Relaxed surfaces of FeCrO3 (R-3)

Miller indices refer to the conventional cell with roughly a = 5.0 Å, c = 13.7 Å. A slab's termination, or an adsorbate's site, needn't be the most stable one. Unless it was free, the lattice is the bulk crystal's, which may come from another functional.

A (0001) slab with CO added as an adsorbate (1 C, 4 Cr, 4 Fe and 13 O atoms, net moment 8 μB), relaxed in r2SCAN with the first 11 atoms held:
22
Lattice="5.0076 0 0 -2.5038 4.3367 0 0 0 22.5968" pbc="T T F"
Fe 0 0 6.396
O 3.215 0.034 6.692
O 0.926 1.536 6.692
O 3.371 2.767 6.692
Cr 0 2.891 7.655
Cr 2.504 1.446 7.822
O -0.804 1.543 8.861
O 1.569 2.869 8.861
O -0.765 4.261 8.861
Fe 0 0 9.721
Fe 0 2.891 10.376
O 3.446 0.038 11.217
O 0.813 1.333 11.217
O 3.251 2.966 11.217
Cr 2.503 1.445 12.263
Cr 5.007 0 12.434
O 1.65 0.095 13.362
O 4.098 1.381 13.364
O 1.759 2.859 13.36
Fe -0.001 2.89 13.924
C 0.039 2.917 15.936
O 0.089 2.95 17.067

A (0001) slab (4 Cr, 4 Fe and 12 O atoms, net moment 8 μB), relaxed in r2SCAN with the first 11 atoms held:
20
Lattice="5.0076 0 0 -2.5038 4.3367 0 0 0 22.5968" pbc="T T F"
Fe 0 0 6.396
O 3.215 0.034 6.692
O 0.926 1.536 6.692
O 3.371 2.767 6.692
Cr 0 2.891 7.655
Cr 2.504 1.446 7.822
O -0.804 1.543 8.861
O 1.569 2.869 8.861
O -0.765 4.261 8.861
Fe 0 0 9.721
Fe 0 2.891 10.376
O 3.438 0.022 11.236
O 0.804 1.347 11.236
O 3.269 2.966 11.236
Cr 2.503 1.445 12.273
Cr 2.503 4.336 12.44
O 1.637 0.122 13.403
O 4.082 1.356 13.403
O 1.791 2.857 13.403
Fe 0 2.891 13.707

A (0001) slab (4 Cr, 4 Fe and 12 O atoms, net moment 8 μB), relaxed in HSE06+D4 with the first 11 atoms held:
20
Lattice="5.0076 0 0 -2.5038 4.3367 0 0 0 22.5968" pbc="T T F"
Fe 0 0 6.396
O 3.215 0.034 6.692
O 0.926 1.536 6.692
O 3.371 2.767 6.692
Cr 0 2.891 7.655
Cr 2.504 1.446 7.822
O -0.804 1.543 8.861
O 1.569 2.869 8.861
O -0.765 4.261 8.861
Fe 0 0 9.721
Fe 0 2.891 10.376
O 3.444 0.014 11.215
O 0.794 1.347 11.215
O 3.274 2.976 11.215
Cr 2.504 1.446 12.245
Cr 0 0 12.428
O 1.647 0.122 13.39
O 4.078 1.365 13.39
O 1.786 2.849 13.39
Fe 0 2.891 13.642

A (0001) slab with H added as an adsorbate (4 Cr, 4 Fe, 1 H and 12 O atoms, net moment 7 μB), relaxed in r2SCAN+U with the first 6 atoms held:
21
Lattice="5.0282 0 0 -2.5141 4.3546 0 0 0 22.6569" pbc="T T F"
Fe -2.513 4.353 6.422
O 3.232 0.04 6.713
O 0.937 1.535 6.713
O 3.38 2.774 6.71
Cr 0 2.902 7.678
Cr 2.516 1.451 7.863
O -0.798 1.556 8.904
O 1.567 2.882 8.905
O -0.764 4.269 8.908
Fe 5.026 0.002 9.765
Fe 0.011 2.909 10.411
O 3.482 0.014 11.269
O 0.79 1.34 11.272
O 3.285 2.975 11.255
Cr 2.476 1.436 12.269
Cr -2.475 4.291 12.487
O 1.658 0.17 13.482
O 1.897 2.833 13.495
O 4.06 1.281 13.6
Fe 0.064 2.934 13.783
H 3.589 0.978 14.386

A (0001) slab (4 Cr, 4 Fe and 12 O atoms, net moment 8 μB), relaxed in r2SCAN+U with the first 6 atoms held:
20
Lattice="5.0282 0 0 -2.5141 4.3546 0 0 0 22.6569" pbc="T T F"
Fe -2.513 4.353 6.422
O 3.232 0.04 6.713
O 0.937 1.535 6.713
O 3.38 2.774 6.71
Cr 0 2.902 7.678
Cr 2.516 1.451 7.863
O -0.798 1.556 8.907
O 1.568 2.884 8.905
O -0.768 4.268 8.904
Fe 0.001 0 9.776
Fe 0 2.904 10.396
O 3.461 0.019 11.27
O 0.799 1.348 11.268
O 3.284 2.99 11.271
Cr 2.513 1.453 12.312
Cr 0 0.002 12.496
O 1.65 0.129 13.464
O 4.092 1.367 13.463
O 1.796 2.863 13.461
Fe -0.001 2.904 13.754
